Relaxed point defects in Sc4Ag3In (R-3m)

Each is one defect in a periodic cell, named by the atoms that it adds and removes. Nearby atoms may have rearranged, and its site needn't be the most stable one. Unless it was free, the lattice is the bulk crystal's, which may come from another functional.

One Sc vacancy (Ag18In6Sc23), relaxed in r2SCAN:
47
Lattice="-4.8833 8.4582 0 7.325 -1.4097 -7.9686 -4.8833 -5.6388 -7.9686" pbc="T T T"
Ag -2.432 1.423 -15.878
Ag 0.147 -5.68 -13.799
Ag -2.425 -1.33 -13.839
Sc 0.029 -2.797 -13.006
In -0.302 0.144 -12.071
In 2.431 -4.491 -12.02
In -4.582 0.178 -12.049
Sc 2.36 -1.409 -10.975
Sc -2.429 -1.494 -10.815
Sc 0.057 2.848 -10.823
Sc -4.943 2.858 -10.799
Ag -2.446 1.4 -10.185
Ag 4.797 -2.747 -10.013
Ag 0.058 -2.801 -9.909
Ag 2.538 1.418 -9.939
Sc -4.872 0.029 -8.967
Sc 0.007 0.023 -8.952
Sc -2.44 -4.254 -8.852
Sc 4.856 -0.016 -8.876
Sc -2.422 4.213 -8.933
Sc 2.44 4.231 -8.88
Ag 2.382 -1.432 -8.066
Ag -2.474 -1.406 -7.932
Ag -4.814 2.849 -7.866
Ag 0.068 2.791 -7.902
Sc -7.296 1.382 -7.078
Sc -2.398 1.397 -7.092
Sc -0.001 5.634 -7.056
Sc -4.906 -2.789 -7.04
Sc -0.046 -2.808 -7.012
Sc 2.482 1.405 -6.994
Ag -4.785 0.052 -6.009
Ag -2.573 4.147 -5.989
Ag 0.027 0.039 -5.872
Ag -7.499 4.131 -5.872
Sc 2.543 -1.46 -5.112
Sc -2.472 -1.469 -5.027
Sc -4.983 2.807 -4.996
Sc -0.011 2.91 -5.03
In -2.458 1.398 -4.019
In 2.387 1.36 -3.986
In -4.813 5.678 -3.973
Sc -2.349 4.25 -2.966
Sc -0.039 0.01 -2.827
Ag -2.516 7.013 -2.106
Ag -0.012 2.8 -1.983
Ag -2.469 4.215 -0.069

One Ag vacancy (Ag17In6Sc24), relaxed in r2SCAN:
47
Lattice="-4.8833 8.4582 0 7.325 -1.4097 -7.9686 -4.8833 -5.6388 -7.9686" pbc="T T T"
Ag 0.002 -5.653 -13.859
Sc -0.008 -2.802 -13.057
Sc -2.425 1.406 -12.977
In -2.393 -4.211 -11.919
In 2.414 -4.223 -11.948
In 0.022 -0.002 -11.919
Sc 2.462 -1.412 -10.855
Sc -2.444 -1.327 -10.842
Sc -4.81 2.771 -10.833
Sc -0.101 2.78 -10.836
Ag -0.018 -2.826 -10.049
Ag 4.903 -2.837 -10.003
Ag -7.291 1.423 -9.976
Ag 2.393 1.415 -10.034
Sc -2.45 -4.221 -8.884
Sc -4.857 0.005 -8.901
Sc -0.024 0.007 -8.888
Sc 4.879 0.009 -8.898
Sc -2.451 4.211 -8.896
Sc 2.448 4.223 -8.886
Ag -7.283 -1.392 -7.98
Ag 2.431 -1.407 -7.956
Ag -4.928 2.816 -7.958
Ag 2.424 7.037 -7.951
Ag -2.431 -1.426 -7.939
Ag 0.022 2.836 -7.946
Sc 0.015 -2.826 -7.052
Sc -2.445 1.421 -7.108
Sc -0.018 5.65 -7.052
Sc -4.886 -2.831 -7.043
Sc -7.336 1.414 -7.032
Sc 2.453 1.403 -7.043
Ag -4.882 0 -5.957
Ag -0.029 -0.007 -5.937
Ag -2.412 4.226 -5.916
Ag 2.378 4.226 -5.943
Ag -7.277 4.257 -5.944
Sc -2.458 -1.4 -5.065
Sc -4.87 2.808 -5.074
Sc 0.017 2.79 -5.056
Sc 2.401 -1.402 -5.039
In -2.429 1.413 -4
In -4.948 5.608 -3.973
In -0.008 5.634 -3.994
Sc 0.014 -0.006 -2.895
Sc -2.465 4.234 -2.906
Ag -0.014 2.829 -2.049

One In vacancy (Ag18In5Sc24), relaxed in r2SCAN:
47
Lattice="-4.8833 8.4582 0 7.325 -1.4097 -7.9686 -4.8833 -5.6388 -7.9686" pbc="T T T"
Ag 0.044 -5.608 -13.87
Sc -0.052 -2.79 -13.033
Sc -2.406 1.379 -13.033
In 2.402 -4.195 -11.961
In -4.844 -0.034 -11.945
In 0.08 0.008 -11.898
Sc -2.389 -1.44 -10.873
Sc 2.637 -1.336 -10.91
Sc -0.037 2.842 -10.887
Sc -4.919 2.85 -10.872
Ag 0.19 -2.724 -10.02
Ag -2.486 1.379 -10.036
Ag 2.325 1.434 -10.01
Ag 4.949 -2.883 -9.94
Ag -4.845 -2.764 -9.947
Sc 4.885 0.023 -8.95
Sc -2.428 -4.25 -8.927
Sc -0.045 0.033 -8.86
Sc -4.909 0.054 -8.908
Sc -2.428 4.185 -8.887
Sc 2.493 4.21 -8.876
Ag 2.338 -1.47 -7.955
Ag -2.563 -1.433 -7.994
Ag 0.104 2.88 -7.982
Ag -7.204 -1.386 -7.943
Ag -4.884 2.836 -7.908
Sc -0.051 -2.8 -7.061
Sc 2.486 1.377 -7.077
Sc -0.014 5.683 -7.051
Sc -4.857 -2.873 -7.029
Sc -7.339 1.431 -7.011
Sc -2.443 1.387 -6.987
Ag -4.922 -0.055 -5.991
Ag -2.507 4.293 -5.998
Ag 0.116 -0.024 -5.927
Ag 2.252 4.134 -5.917
Ag -7.226 4.24 -5.903
Sc 2.478 -1.433 -5.051
Sc -2.434 -1.276 -5.026
Sc -4.723 2.731 -4.997
Sc -0.195 2.745 -5.027
In 2.362 1.402 -4.039
In -4.883 5.639 -3.984
Sc -0.16 0.089 -2.971
Sc -2.449 4.095 -2.942
Ag -2.54 7.038 -2.066
Ag 0.001 -0.017 -0.061
